Crystal record: FrBiBr6 (R-3)

This crystal was built from FrBiF6 (R-3; itself a constructed crystal) by replacing F by Br.

r2SCAN: meta-GGA DFT (our DFT code), gave the structure
HSE06: hybrid DFT (our DFT code), relaxed for itself
PBEsol: plane-wave DFT (our DFT code), relaxed for itself
r2SCANh+SOC: hybrid DFT (our DFT code), relaxed for itself

Computing times, on virtual CPUs of a shared AMD EPYC server
Method | k-points | One run
r2SCAN (our DFT code) | 4×4×4 | 40 s on 1 CPU
PBEsol (our DFT code) | 4×4×4 | 22 s on 1 CPU
r2SCAN+SOC (our DFT code) | 4×4×4 | 34 s on 2 CPUs
r2SCANh+SOC (our DFT code) | 3×3×3 | 2.8 min on 6 CPUs
HSE06 (our DFT code) | 3×3×3 | 38 s on 2 CPUs
One run is the wall time to compute the 8-atom cell from scratch, at fixed geometry with those k-points, plus any analysis of its bands, orbitals and charges, which differs between methods. Semilocal runs correct the energies, forces and stresses of r2SCANh+SOC (our DFT code) and HSE06 (our DFT code) for a coarse k-mesh, and a single run's time leaves them out.

The r2SCANh+SOC k-mesh misses a band edge, which was reached by a step of 0.17 eV along the r2SCAN bands. The formation energy's elemental references include the Br2 molecule. r2SCANh is a global hybrid on r2SCAN. The HSE06 k-mesh is coarse, which can put its gap about 0.05 eV off.

data_FrBiBr6
_symmetry_space_group_name_H-M 'R-3'
_symmetry_Int_Tables_number 148
_cell_length_a 10.454
_cell_length_b 10.454
_cell_length_c 9.516
_cell_angle_alpha 90
_cell_angle_beta 90
_cell_angle_gamma 120
loop_
_atom_site_label
_atom_site_fract_x
_atom_site_fract_y
_atom_site_fract_z
Br1 0.2762 0.4356 0.0004
Bi1 0 0 0.5
Fr1 0 0 0

Bi has 6 Br at 2.69 Å.

Property | r2SCAN | HSE06 | PBEsol | r2SCANh+SOC
Band gap (eV) | 0.38 | 1.21 | 0.00 | 0.99
Formation energy (eV/atom) | −0.946 | −0.792 | −0.839 | n/a
Volume per atom (Å³) | 37.53 | 40.65 | 35.25 | 37.55
Harmonic-mean electron mass (m_e) | 1.485 | 0.872 | n/a | n/a
Highest TO phonon at Γ (cm⁻¹) | n/a | n/a | 151 | n/a

In r2SCAN the valence edge is mainly Br p; the conduction edge is mainly Br p.

At 0 K, PBEsol finds almost no stiffness against one strain, though PBEsol in the program VASP finds no imaginary vibration at the zone centre.